Relaxed surfaces of Cu9Zn3Pd2Au2Sb2 (P4mm)

Miller indices refer to the conventional cell with roughly a = 4.0 Å, c = 15.8 Å. A slab's termination, or an adsorbate's site, needn't be the most stable one. Unless it was free, the lattice is the bulk crystal's, which may come from another functional.

A (001) slab (2 Au, 9 Cu, 2 Pd, 2 Sb and 3 Zn atoms), relaxed in RPBE with the first 10 atoms held:
18
Lattice="4.1475 0 0 0 4.1475 0 0 0 28.0092" pbc="T T F"
Sb 0 0 5.849
Cu 2.074 2.074 6.231
Cu 2.074 0 7.666
Cu 0 2.074 7.666
Cu 0 0 9.154
Zn 2.074 2.074 9.247
Pd 2.074 0 10.909
Pd 0 2.074 10.909
Zn 0 0 12.602
Zn 2.074 2.074 12.621
Au 2.074 0 14.535
Au 0 2.074 14.535
Cu 0 0 16.341
Cu 2.074 2.074 16.36
Cu 2.074 0 17.84
Cu 0 2.074 17.84
Cu 0 0 19.253
Sb 2.074 2.074 19.668

A (001) slab with S added as an adsorbate (8 Au, 36 Cu, 8 Pd, 1 S, 8 Sb and 12 Zn atoms), relaxed in RPBE with the first 40 atoms held:
73
Lattice="8.2949 0 0 0 8.2949 0 0 0 28.0092" pbc="T T F"
Sb 0 0 5.849
Sb 4.147 0 5.849
Sb 0 4.147 5.849
Sb 4.147 4.147 5.849
Cu 2.074 2.074 6.231
Cu 6.221 2.074 6.231
Cu 2.074 6.221 6.231
Cu 6.221 6.221 6.231
Cu 2.074 0 7.666
Cu 6.221 0 7.666
Cu 0 2.074 7.666
Cu 4.147 2.074 7.666
Cu 2.074 4.147 7.666
Cu 6.221 4.147 7.666
Cu 0 6.221 7.666
Cu 4.147 6.221 7.666
Cu 0 0 9.154
Cu 4.147 0 9.154
Zn 2.074 2.074 9.247
Zn 6.221 2.074 9.247
Cu 0 4.147 9.154
Cu 4.147 4.147 9.154
Zn 2.074 6.221 9.247
Zn 6.221 6.221 9.247
Pd 2.074 0 10.909
Pd 6.221 0 10.909
Pd 0 2.074 10.909
Pd 4.147 2.074 10.909
Pd 2.074 4.147 10.909
Pd 6.221 4.147 10.909
Pd 0 6.221 10.909
Pd 4.147 6.221 10.909
Zn 0 0 12.602
Zn 4.147 0 12.602
Zn 2.074 2.074 12.621
Zn 6.221 2.074 12.621
Zn 0 4.147 12.602
Zn 4.147 4.147 12.602
Zn 2.074 6.221 12.621
Zn 6.221 6.221 12.621
Au 0 2.074 14.434
Au 4.147 6.221 14.456
Au 2.069 -0.001 14.555
Au 6.225 -0.001 14.555
Au 2.069 4.148 14.555
Au 6.225 4.148 14.555
Au 0 6.221 14.615
Au 4.147 2.074 14.662
Cu 1.909 2.074 16.349
Cu 6.386 2.074 16.349
Cu 4.147 4.272 16.321
Cu 4.147 8.171 16.321
Cu 0 0.038 16.389
Cu 0 4.11 16.389
Cu 2.089 6.221 16.394
Cu 6.206 6.221 16.394
Cu 4.147 2.074 17.494
Cu 2.054 0.036 17.871
Cu 6.241 0.036 17.871
Cu 2.054 4.112 17.871
Cu 6.241 4.112 17.871
Cu 0 6.221 17.919
Cu 4.147 6.221 17.875
Cu 0 2.074 18.019
Cu 4.147 4.179 19.262
Cu 4.147 8.264 19.262
Cu 0 4.179 19.431
Cu 0 8.263 19.431
Sb 2.542 2.074 19.73
Sb 5.753 2.074 19.73
Sb 2.105 6.221 19.681
Sb 6.19 6.221 19.681
S 0 2.074 20.647

A (001) slab with S added as an adsorbate (8 Au, 36 Cu, 8 Pd, 1 S, 8 Sb and 12 Zn atoms), relaxed in RPBE with the first 32 atoms held:
73
Lattice="8.2949 0 0 0 8.2949 0 0 0 28.0092" pbc="T T F"
Sb 2.074 2.074 5.842
Sb 6.221 2.074 5.842
Sb 2.074 6.221 5.842
Sb 6.221 6.221 5.842
Cu 0 0 6.257
Cu 4.147 0 6.257
Cu 0 4.147 6.257
Cu 4.147 4.147 6.257
Cu 2.074 0 7.671
Cu 6.221 0 7.671
Cu 0 2.074 7.671
Cu 4.147 2.074 7.671
Cu 2.074 4.147 7.671
Cu 6.221 4.147 7.671
Cu 0 6.221 7.671
Cu 4.147 6.221 7.671
Cu 0 0 9.171
Cu 4.147 0 9.171
Cu 2.074 2.074 9.152
Cu 6.221 2.074 9.152
Cu 0 4.147 9.171
Cu 4.147 4.147 9.171
Cu 2.074 6.221 9.152
Cu 6.221 6.221 9.152
Au 2.074 0 10.978
Au 6.221 0 10.978
Au 0 2.074 10.978
Au 4.147 2.074 10.978
Au 2.074 4.147 10.978
Au 6.221 4.147 10.978
Au 0 6.221 10.978
Au 4.147 6.221 10.978
Zn 4.147 0.006 12.917
Zn 2.096 2.074 12.862
Zn 6.199 2.074 12.862
Zn 4.147 4.141 12.917
Zn 0 4.191 12.91
Zn 2.053 6.221 12.884
Zn 6.242 6.221 12.884
Zn 0 8.252 12.91
Pd 0 2.074 14.5
Pd 2.073 0.009 14.608
Pd 6.222 0.009 14.608
Pd 4.147 2.074 14.635
Pd 2.073 4.138 14.608
Pd 6.222 4.138 14.608
Pd 4.147 6.221 14.567
Pd 0 6.221 14.69
Cu 0 0.138 16.342
Zn 2.047 2.074 16.293
Zn 6.248 2.074 16.293
Cu 0 4.009 16.342
Zn 2.159 6.221 16.251
Zn 6.136 6.221 16.251
Cu 4.147 0.018 16.379
Cu 4.147 4.13 16.379
Cu 0 6.221 17.496
Cu 4.147 6.221 17.83
Cu 2.054 0.058 17.877
Cu 6.241 0.058 17.877
Cu 2.054 4.089 17.877
Cu 6.241 4.089 17.877
Cu 0 2.074 18.009
Cu 4.147 2.074 17.967
Cu 2.107 6.221 19.239
Cu 6.188 6.221 19.239
Cu 2.081 2.074 19.505
Cu 6.214 2.074 19.505
Sb 4.147 4.185 19.68
Sb 0 4.601 19.704
Sb 0 7.841 19.704
Sb 4.147 8.257 19.68
S 0 2.074 20.722

A (001) slab (8 Au, 36 Cu, 8 Pd, 8 Sb and 12 Zn atoms), relaxed in RPBE with the first 40 atoms held:
72
Lattice="8.2949 0 0 0 8.2949 0 0 0 28.0092" pbc="T T F"
Sb 0 0 5.849
Sb 4.147 0 5.849
Sb 0 4.147 5.849
Sb 4.147 4.147 5.849
Cu 2.074 2.074 6.231
Cu 6.221 2.074 6.231
Cu 2.074 6.221 6.231
Cu 6.221 6.221 6.231
Cu 2.074 0 7.666
Cu 6.221 0 7.666
Cu 0 2.074 7.666
Cu 4.147 2.074 7.666
Cu 2.074 4.147 7.666
Cu 6.221 4.147 7.666
Cu 0 6.221 7.666
Cu 4.147 6.221 7.666
Cu 0 0 9.154
Cu 4.147 0 9.154
Zn 2.074 2.074 9.247
Zn 6.221 2.074 9.247
Cu 0 4.147 9.154
Cu 4.147 4.147 9.154
Zn 2.074 6.221 9.247
Zn 6.221 6.221 9.247
Pd 2.074 0 10.909
Pd 6.221 0 10.909
Pd 0 2.074 10.909
Pd 4.147 2.074 10.909
Pd 2.074 4.147 10.909
Pd 6.221 4.147 10.909
Pd 0 6.221 10.909
Pd 4.147 6.221 10.909
Zn 0 0 12.602
Zn 4.147 0 12.602
Zn 2.074 2.074 12.621
Zn 6.221 2.074 12.621
Zn 0 4.147 12.602
Zn 4.147 4.147 12.602
Zn 2.074 6.221 12.621
Zn 6.221 6.221 12.621
Au 2.073 0 14.531
Au 6.222 0 14.531
Au 0 2.074 14.527
Au 4.147 2.074 14.535
Au 2.073 4.148 14.531
Au 6.222 4.148 14.531
Au 0 6.221 14.535
Au 4.147 6.221 14.526
Cu 0 0.001 16.327
Cu 2.073 2.074 16.348
Cu 6.222 2.074 16.348
Cu 0 4.147 16.327
Cu 4.147 4.15 16.324
Cu 2.074 6.221 16.348
Cu 6.221 6.221 16.348
Cu 4.147 8.293 16.324
Cu 2.076 -0.001 17.825
Cu 6.219 -0.001 17.825
Cu 0 2.074 17.825
Cu 4.147 2.074 17.824
Cu 2.076 4.148 17.825
Cu 6.219 4.148 17.825
Cu 0 6.221 17.824
Cu 4.147 6.221 17.828
Cu 0 0 19.25
Cu 0 4.147 19.25
Cu 4.147 0 19.253
Cu 4.147 4.147 19.253
Sb 2.074 2.074 19.658
Sb 6.221 2.074 19.658
Sb 2.074 6.221 19.66
Sb 6.221 6.221 19.66
